Relaxed structures from a DFT study of Cl at the asymmetric 52.2° grain boundary (3 -4 0)/(2 -11 10) (Σ75) in CsCl-type RuAl

They can include metastable forms and reference structures, such as a clean host or a free molecule. Learned potentials proposed many of the starting structures, and made any amorphous part.

A form of the boundary (Al153Cl8Ru153), relaxed in r2SCAN:
314
Lattice="8.9491 0 0.0019 -2.983 14.9152 -0.0059 2.8857 -1.7012 32.4619" pbc="T T T"
Ru -1.491 7.458 0
Ru 4.47 7.457 0.002
Al 0.012 5.368 0.347
Al 2.98 5.365 0.353
Al 5.964 5.368 0.353
Ru 1.491 3.274 0.667
Ru 4.475 3.276 0.674
Ru 7.462 3.276 0.667
Al -0.008 1.196 0.948
Al 5.973 1.2 0.948
Al 2.984 1.2 0.954
Ru -1.494 14.036 1.177
Ru 1.492 14.035 1.167
Ru 4.47 14.029 1.171
Al 0.001 11.932 1.406
Al 2.978 11.935 1.415
Al 5.962 11.934 1.424
Ru -1.492 9.842 1.712
Ru 1.493 9.845 1.72
Ru 4.467 9.846 1.726
Al 0.012 7.744 2.056
Al 2.974 7.742 2.062
Al 5.967 7.745 2.055
Ru 1.495 5.639 2.438
Ru 7.471 5.65 2.418
Ru 4.471 5.655 2.427
Al -0.008 3.576 2.789
Al 2.982 3.578 2.788
Al 5.98 3.586 2.78
Ru 1.48 1.511 3.065
Ru 4.489 1.517 3.067
Ru 7.449 1.509 3.089
Al 5.945 14.347 3.291
Al 0.018 14.363 3.291
Al 2.975 14.351 3.301
Ru -1.479 12.27 3.482
Ru 1.478 12.256 3.487
Ru 4.456 12.259 3.489
Al 5.974 10.148 3.747
Al -0.007 10.128 3.751
Al 2.971 10.132 3.773
Ru 1.5 8.014 4.128
Ru 4.471 8.035 4.11
Ru 7.461 8.03 4.102
Al 0.009 5.948 4.528
Al 2.986 5.942 4.55
Al 5.987 5.945 4.477
Ru 1.475 3.853 4.909
Ru 4.491 3.875 4.887
Ru 7.464 3.87 4.929
Al 2.989 1.823 5.19
Al 5.968 1.826 5.284
Al 8.93 1.805 5.256
Ru 1.485 -0.252 5.38
Ru 4.48 -0.234 5.448
Ru 7.433 -0.278 5.462
Al 0.02 12.571 5.545
Al 2.912 12.552 5.526
Al 5.974 12.557 5.498
Ru 1.451 10.394 5.831
Ru -1.493 10.475 5.836
Ru 4.486 10.453 5.804
Al 5.985 8.459 6.034
Al 2.996 8.329 6.134
Al -0.028 8.374 6.102
Ru 4.568 6.234 6.626
Ru 7.471 6.285 6.627
Ru 1.502 6.317 6.69
Al 2.985 4.136 6.883
Al -0.005 4.017 6.985
Al 5.957 4.112 7.01
Al 2.968 0.033 7.456
Al 8.948 0.069 7.468
Ru 4.421 2.146 7.533
Al 5.903 0.035 7.617
Ru 1.53 2.105 7.574
Al 2.962 10.823 7.606
Ru 4.456 12.839 7.61
Ru -1.549 12.909 7.636
Ru 7.435 2.138 7.712
Al -0.039 10.77 7.798
Al 6.015 10.798 7.792
Ru 1.428 12.813 7.757
Cl 5.991 7.477 8.152
Cl -0.039 5.848 8.474
Al 3.338 6.038 8.698
Cl -0.29 8.818 9.105
Cl 3.14 8.725 9.29
Ru 4.319 10.826 9.644
Ru 1.485 0.001 9.694
Ru 5.912 12.79 9.673
Ru 3.434 13.552 9.811
Ru 5.458 1.383 9.886
Al 2.966 2.135 9.916
Ru 0.453 2.788 9.932
Al 1.886 11.562 9.855
Ru -0.571 12.205 9.853
Al 0.978 14.219 9.942
Al 7.916 0.735 9.986
Al 6.919 3.439 10.186
Ru 4.412 4.226 10.189
Al 1.922 4.869 10.739
Ru 8.368 5.537 10.769
Al 5.852 6.295 10.896
Ru 3.345 7.026 10.941
Ru 7.406 8.383 11.195
Al 0.873 7.601 11.263
Ru 2.479 9.667 11.396
Al 5.015 9.089 11.472
Ru 6.486 11.173 11.521
Al 0.012 10.455 11.627
Al 3.928 11.909 11.83
Ru 1.444 12.616 11.925
Ru 5.443 13.987 11.904
Ru 3.433 0.508 12.042
Al -1.029 13.366 11.972
Al 5.92 -0.205 12.067
Al 0.942 1.176 12.076
Ru 7.419 1.837 12.23
Al 4.952 2.552 12.24
Ru 2.464 3.173 12.409
Al 8.936 3.861 12.561
Ru 6.45 4.583 12.626
Al 3.955 5.255 12.742
Ru 1.461 5.954 12.992
Al 7.889 6.699 13.065
Ru 5.416 7.369 13.186
Al 2.932 8.076 13.34
Ru 0.452 8.782 13.432
Al 6.915 9.465 13.509
Ru 4.432 10.192 13.636
Al 1.948 10.867 13.721
Ru -0.551 11.586 13.803
Al 5.933 12.274 13.836
Ru 3.451 13.001 13.992
Ru 1.419 -0.515 14.134
Al 0.932 13.725 14.097
Al 7.896 0.175 14.217
Ru 5.417 0.876 14.283
Al 2.942 1.537 14.387
Ru 9.418 2.215 14.45
Al 6.934 2.925 14.557
Ru 4.447 3.612 14.64
Al 1.966 4.262 14.787
Ru 8.424 4.999 14.898
Al 5.939 5.679 14.994
Ru 3.447 6.378 15.133
Al 0.948 7.096 15.268
Ru 7.405 7.798 15.376
Al 4.913 8.499 15.486
Ru 2.432 9.19 15.601
Al -0.059 9.902 15.705
Ru 6.405 10.59 15.774
Al 3.922 11.277 15.895
Ru 1.443 11.977 15.972
Al -1.037 12.671 16.047
Ru 5.434 13.352 16.127
Al 2.938 14.059 16.224
Ru 3.418 -0.138 16.331
Al 9.888 0.544 16.411
Ru 7.409 1.237 16.486
Al 4.93 1.937 16.563
Ru 2.447 2.624 16.684
Al 8.911 3.312 16.753
Ru 6.419 4.024 16.857
Al 3.938 4.715 16.972
Ru 1.447 5.416 17.082
Al 7.904 6.118 17.19
Ru 5.405 6.836 17.325
Al 2.913 7.535 17.464
Ru 0.428 8.215 17.56
Al 6.886 8.952 17.671
Ru 4.404 9.602 17.818
Al 1.918 10.289 17.901
Ru -0.566 10.999 18.008
Al 5.909 11.677 18.071
Ru 3.435 12.338 18.175
Al 0.956 13.039 18.241
Ru 7.433 13.729 18.324
Al 7.92 -0.511 18.361
Ru 5.401 0.213 18.466
Al 2.919 0.94 18.621
Ru 9.402 1.628 18.655
Al 6.904 2.347 18.737
Ru 4.42 3.022 18.822
Al 1.936 3.749 18.948
Ru 8.4 4.432 19.026
Al 5.919 5.138 19.118
Ru 3.436 5.845 19.272
Al 0.963 6.515 19.393
Ru 7.391 7.26 19.466
Al 4.896 7.959 19.716
Ru 2.402 8.631 19.832
Al -0.084 9.353 19.897
Ru 6.388 10.041 20.049
Al 3.9 10.662 20.218
Ru 1.432 11.377 20.228
Al 7.91 12.038 20.382
Ru 5.418 12.706 20.416
Al 2.932 13.419 20.391
Al 9.881 -0.151 20.486
Ru 7.407 0.598 20.533
Ru 3.408 -0.773 20.554
Al 4.923 1.305 20.628
Al 8.84 2.759 20.831
Ru 2.366 2.041 20.937
Al 3.837 4.125 20.986
Ru 6.373 3.547 21.062
Al 7.979 5.613 21.195
Ru 1.446 4.831 21.263
Ru 5.507 6.188 21.517
Al 3 6.919 21.562
Ru 0.484 7.677 21.688
Al 6.93 8.345 21.719
Ru 4.44 8.988 22.269
Al 1.932 9.775 22.272
Al 7.874 -1.005 22.516
Ru 8.399 10.427 22.526
Al 5.886 11.079 22.542
Al 0.936 12.479 22.472
Ru 5.418 -0.338 22.647
Ru 9.423 1.009 22.605
Al 6.966 1.652 22.603
Ru 3.394 11.831 22.572
Ru 2.94 0.424 22.785
Ru 4.532 2.388 22.814
Ru 7.366 13.213 22.764
Cl 5.712 4.489 23.168
Cl 9.142 4.396 23.353
Al 5.514 7.176 23.76
Cl 8.891 7.366 23.984
Cl 2.86 5.737 24.306
Ru 7.424 0.401 24.701
Al 2.837 2.416 24.666
Al 8.89 2.444 24.66
Ru 1.416 11.076 24.746
Ru 10.401 0.305 24.822
Ru 4.395 0.375 24.848
Al 2.949 13.179 24.841
Al 5.89 2.391 24.852
Ru 4.43 11.068 24.925
Ru 7.321 11.109 24.884
Al -0.096 13.145 24.99
Al 5.883 13.181 25.002
Al 2.895 9.102 25.448
Al 8.857 9.197 25.473
Al 5.867 9.078 25.575
Ru 1.381 6.929 25.831
Ru 7.349 6.897 25.768
Ru 4.284 6.981 25.832
Al 5.856 4.885 26.324
Al 2.866 4.755 26.424
Al 8.879 4.841 26.356
Ru 10.345 2.739 26.621
Ru 7.401 2.82 26.627
Ru 4.366 2.761 26.654
Al 8.832 0.643 26.913
Al 5.939 0.662 26.932
Al 2.877 0.657 26.96
Ru 4.372 13.448 27.01
Ru 1.419 13.492 26.996
Ru 7.367 13.466 27.078
Al -0.078 11.409 27.202
Al 2.883 11.388 27.174
Al 5.863 11.391 27.268
Ru 1.388 9.344 27.529
Ru 7.377 9.361 27.549
Ru 4.361 9.339 27.571
Al 5.865 7.272 27.908
Al 8.843 7.266 27.93
Al 2.865 7.269 27.98
Ru 4.38 5.179 28.348
Ru 7.351 5.2 28.33
Ru 1.391 5.184 28.356
Al 2.878 3.066 28.711
Al 5.88 3.082 28.685
Al 8.859 3.086 28.707
Ru 10.331 0.944 28.976
Ru 4.396 0.955 28.969
Ru 7.374 0.958 28.971
Al 2.907 -1.133 29.167
Al 5.877 -1.137 29.157
Al 8.834 -1.149 29.167
Ru 1.402 11.705 29.369
Ru 4.363 11.697 29.391
Ru 7.372 11.703 29.393
Al 2.872 9.628 29.678
Al 5.869 9.636 29.67
Al 8.86 9.638 29.669
Ru 1.381 7.564 30.04
Ru 4.381 7.559 30.031
Ru 7.357 7.575 30.02
Al 2.885 5.469 30.403
Al 5.877 5.472 30.396
Al 8.84 5.47 30.402
Ru 4.384 3.368 30.732
Ru 7.359 3.369 30.738
Ru 10.344 3.372 30.746
Al 2.89 1.28 31.034
Al 5.874 1.279 31.043
Al 8.851 1.282 31.052
Ru 4.381 -0.815 31.287
Ru 7.359 -0.821 31.291
Ru 10.346 -0.822 31.281
Al 2.879 12.014 31.51
Al 5.868 12.014 31.504
Al 8.86 12.018 31.51
Ru 1.389 9.938 31.791
Ru 4.377 9.938 31.784
Ru 7.361 9.94 31.791
Al 2.887 7.846 32.105
Al 5.872 7.849 32.105
Al 8.84 7.846 32.111
Ru 4.382 5.757 32.456

A form of the boundary (Al153Cl8Ru153), relaxed in r2SCAN:
314
Lattice="8.9491 0 -0.0057 -2.983 14.9152 0.0045 2.8538 -1.7417 32.4663" pbc="T T T"
Ru -1.491 7.458 0.004
Ru 4.47 7.453 0.002
Al 0.015 5.368 0.335
Al 2.972 5.362 0.346
Al 5.965 5.364 0.344
Ru 1.487 3.27 0.667
Ru 4.472 3.275 0.673
Ru 7.465 3.275 0.667
Al -0.01 1.194 0.951
Al 2.982 1.201 0.96
Al 5.973 1.203 0.952
Ru -1.493 14.036 1.18
Ru 1.495 14.04 1.166
Ru 4.468 14.035 1.173
Al 0.004 11.936 1.406
Al 2.983 11.941 1.417
Al 5.958 11.94 1.427
Ru 4.467 9.85 1.727
Ru -1.495 9.851 1.712
Ru 1.502 9.85 1.718
Al 0.013 7.749 2.042
Al 5.964 7.743 2.045
Al 2.979 7.738 2.051
Ru 1.487 5.637 2.43
Ru 4.465 5.643 2.411
Ru 7.479 5.644 2.403
Al -0.014 3.574 2.8
Al 2.975 3.574 2.792
Al 5.982 3.584 2.783
Ru 1.474 1.51 3.076
Ru 4.49 1.522 3.081
Ru 7.447 1.511 3.105
Al 2.979 14.349 3.306
Al 5.94 14.343 3.295
Al 0.018 14.362 3.294
Ru -1.479 12.268 3.486
Ru 1.483 12.259 3.491
Ru 4.458 12.254 3.505
Al 0.004 10.134 3.738
Al 2.981 10.139 3.785
Al 5.963 10.14 3.754
Ru 1.506 8.02 4.105
Ru 4.468 8.039 4.093
Ru 7.467 8.038 4.073
Al 5.988 5.956 4.418
Al 2.967 5.941 4.519
Al 0.015 5.956 4.527
Ru 1.462 3.86 4.916
Ru 4.493 3.876 4.889
Ru 7.449 3.886 4.952
Al 2.987 1.826 5.199
Al 5.971 1.835 5.305
Al 8.916 1.816 5.276
Ru 1.481 -0.247 5.385
Ru 7.431 -0.29 5.477
Ru 4.483 -0.237 5.454
Al 2.915 12.526 5.536
Al 5.983 12.54 5.503
Al 0.018 12.568 5.543
Ru -1.488 10.443 5.807
Ru 1.447 10.381 5.834
Ru 4.506 10.414 5.841
Al 2.993 8.32 6.122
Al -0.005 8.356 6.068
Al 5.997 8.361 6.065
Ru 4.559 6.27 6.517
Ru 7.447 6.315 6.545
Ru 1.507 6.302 6.717
Al 2.969 4.139 6.882
Al -0.004 4.058 7.033
Al 5.929 4.179 7.079
Al 2.973 0.056 7.465
Al 8.941 0.079 7.48
Ru 4.421 2.167 7.534
Al 5.906 0.043 7.632
Ru 1.514 2.119 7.565
Al 2.951 10.769 7.632
Ru 4.457 12.827 7.607
Ru -1.533 12.929 7.632
Ru 7.428 2.164 7.718
Al -0.029 10.796 7.773
Al 6.085 10.823 7.79
Ru 1.442 12.816 7.755
Cl -0.163 6.043 8.48
Al 3.51 5.989 8.66
Cl -1.105 9.014 8.987
Cl 4.859 8.353 9.206
Cl 1.842 8.336 9.483
Ru 4.365 10.772 9.6
Ru 1.468 -0.026 9.702
Ru 5.905 12.785 9.679
Al 1.906 11.505 9.845
Ru -0.574 12.16 9.847
Ru 3.43 13.503 9.808
Ru 5.435 1.359 9.893
Al 2.953 2.124 9.901
Ru 0.44 2.773 9.93
Al 0.965 14.179 9.94
Al 7.894 0.716 9.987
Al 6.915 3.408 10.177
Ru 4.429 4.212 10.187
Al 1.924 4.847 10.697
Ru 8.355 5.514 10.732
Al 5.891 6.213 10.932
Ru 3.399 7.073 10.886
Ru 7.339 8.417 11.248
Al 0.734 7.597 11.308
Ru 2.434 9.697 11.436
Al 4.9 9.158 11.549
Ru 6.448 11.181 11.568
Al -0.036 10.453 11.655
Al 3.9 11.874 11.819
Ru 1.423 12.591 11.916
Ru 5.419 13.964 11.907
Ru 3.412 0.485 12.028
Al -1.048 13.343 11.958
Al 5.899 -0.226 12.057
Al 0.925 1.164 12.073
Ru 7.403 1.821 12.229
Al 4.928 2.52 12.242
Ru 2.451 3.167 12.391
Al 8.923 3.851 12.551
Ru 6.428 4.535 12.654
Al 3.925 5.269 12.711
Ru 1.445 5.955 12.937
Al 7.851 6.653 13.071
Ru 5.386 7.358 13.159
Al 2.891 8.061 13.333
Ru 0.385 8.762 13.457
Al 6.859 9.476 13.556
Ru 4.375 10.197 13.677
Al 1.901 10.851 13.726
Ru -0.586 11.579 13.826
Al 5.899 12.269 13.857
Ru 3.422 12.99 13.991
Ru 1.396 -0.529 14.126
Al 0.907 13.711 14.087
Al 7.873 0.159 14.222
Ru 5.396 0.856 14.276
Al 2.926 1.524 14.363
Ru 9.399 2.2 14.438
Al 6.916 2.899 14.576
Ru 4.423 3.609 14.622
Al 1.938 4.262 14.764
Ru 8.398 4.984 14.894
Al 5.911 5.674 15
Ru 3.421 6.366 15.123
Al 0.917 7.071 15.26
Ru 7.363 7.782 15.39
Al 4.883 8.483 15.496
Ru 2.393 9.171 15.598
Al -0.099 9.892 15.726
Ru 6.366 10.585 15.809
Al 3.879 11.265 15.924
Ru 1.407 11.971 15.974
Al -1.07 12.67 16.061
Ru 5.4 13.336 16.142
Al 5.891 -0.868 16.228
Ru 3.42 -0.163 16.323
Al 9.89 0.504 16.404
Ru 7.413 1.203 16.491
Al 4.941 1.908 16.541
Ru 2.454 2.588 16.656
Al 8.918 3.281 16.739
Ru 6.427 4.002 16.867
Al 3.937 4.691 16.969
Ru 1.457 5.392 17.075
Al 7.903 6.103 17.205
Ru 5.399 6.807 17.342
Al 2.909 7.499 17.465
Ru 0.422 8.19 17.571
Al 6.882 8.911 17.701
Ru 4.397 9.564 17.843
Al 1.904 10.275 17.889
Ru -0.579 10.974 18.027
Al 5.894 11.65 18.102
Ru 3.424 12.317 18.189
Al 0.947 13.015 18.243
Ru 7.424 13.703 18.34
Al 7.913 -0.537 18.378
Ru 5.398 0.184 18.474
Al 2.921 0.905 18.608
Ru 9.406 1.595 18.639
Al 6.919 2.322 18.739
Ru 4.444 2.977 18.788
Al 1.96 3.697 18.909
Ru 8.435 4.412 19.008
Al 5.929 5.113 19.132
Ru 3.434 5.815 19.306
Al 0.969 6.52 19.394
Ru 7.375 7.218 19.528
Al 4.894 7.905 19.754
Ru 2.392 8.638 19.812
Al -0.103 9.322 19.914
Ru 6.369 10.007 20.074
Al 3.892 10.654 20.223
Ru 1.417 11.353 20.236
Al 7.894 12.01 20.392
Ru 5.408 12.688 20.437
Al 2.921 13.399 20.409
Al 9.868 -0.17 20.507
Ru 7.397 0.582 20.549
Ru 3.4 -0.791 20.558
Al 4.92 1.3 20.646
Al 8.855 2.721 20.81
Ru 2.372 1.993 20.897
Al 3.919 4.016 20.916
Ru 6.386 3.476 21.029
Ru 1.481 4.757 21.217
Al 8.086 5.576 21.157
Al 2.929 6.961 21.533
Ru 5.421 6.1 21.579
Ru 0.465 7.659 21.733
Al 6.896 8.326 21.768
Ru 4.391 8.962 22.278
Al 1.905 9.766 22.288
Al 7.855 -1.005 22.525
Ru 8.38 10.401 22.535
Al 0.926 12.458 22.478
Ru 9.394 1.014 22.618
Al 6.914 1.669 22.62
Al 5.867 11.049 22.564
Ru 3.385 11.815 22.572
Ru 5.39 -0.33 22.657
Ru 2.915 0.388 22.786
Ru 7.352 13.2 22.763
Ru 4.455 2.401 22.865
Cl 6.978 4.838 22.982
Cl 3.961 4.821 23.259
Cl 9.925 4.159 23.478
Al 5.31 7.185 23.806
Cl 8.983 7.131 23.985
Ru 7.378 0.357 24.71
Al 2.734 2.35 24.675
Al 8.849 2.377 24.692
Ru 1.392 11.009 24.747
Ru 10.353 0.245 24.833
Al 5.869 2.404 24.833
Al 2.914 13.131 24.833
Ru 4.363 0.347 24.858
Ru 4.399 11.006 24.931
Ru 7.306 11.055 24.9
Al -0.121 13.094 24.985
Al 5.847 13.117 25
Al 2.891 8.995 25.386
Al 8.824 9.115 25.432
Al 5.85 9.035 25.584
Ru 7.313 6.872 25.748
Ru 1.373 6.859 25.92
Ru 4.261 6.904 25.948
Al 5.827 4.854 26.343
Al 2.823 4.813 26.4
Al 8.825 4.818 26.397
Ru 4.314 2.76 26.624
Ru 7.373 2.793 26.631
Ru 10.308 2.731 26.658
Al 5.904 0.647 26.929
Al 8.802 0.606 26.922
Al 2.837 0.634 26.962
Ru 4.337 13.41 27.011
Ru 1.389 13.464 26.988
Ru 7.339 13.421 27.08
Al 2.849 11.339 27.16
Al -0.096 11.357 27.189
Al 5.833 11.347 27.266
Ru 1.371 9.287 27.513
Ru 7.358 9.313 27.549
Ru 4.327 9.298 27.576
Al 5.852 7.233 27.946
Al 8.805 7.217 27.938
Al 2.832 7.218 28.047
Ru 1.353 5.136 28.392
Ru 4.352 5.135 28.372
Ru 7.314 5.154 28.36
Al 2.857 3.033 28.712
Al 5.839 3.034 28.68
Al 8.815 3.04 28.727
Ru 4.362 0.92 28.96
Ru 7.337 0.915 28.974
Ru 10.299 0.905 28.979
Al 2.88 -1.17 29.17
Al 5.841 -1.175 29.159
Al 8.802 -1.189 29.171
Ru 1.373 11.663 29.36
Ru 4.33 11.652 29.384
Ru 7.346 11.663 29.389
Al 2.837 9.589 29.682
Al 5.845 9.599 29.673
Al 8.834 9.6 29.665
Ru 7.333 7.536 30.035
Ru 1.341 7.529 30.062
Ru 4.355 7.531 30.054
Al 2.856 5.431 30.42
Al 5.841 5.435 30.414
Al 8.807 5.425 30.423
Ru 4.353 3.324 30.738
Ru 7.318 3.323 30.747
Ru 10.315 3.323 30.753
Al 2.862 1.233 31.038
Al 5.837 1.233 31.048
Al 8.815 1.237 31.059
Ru 4.351 -0.861 31.292
Ru 7.325 -0.866 31.299
Ru 10.313 -0.862 31.286
Al 2.846 11.97 31.513
Al 5.838 11.973 31.505
Al 8.83 11.979 31.514
Ru 1.355 9.899 31.798
Ru 4.348 9.898 31.792
Ru 7.333 9.904 31.798
Al 2.855 7.81 32.121
Al 5.848 7.811 32.119
Al 8.805 7.806 32.13
Ru 4.35 5.72 32.463
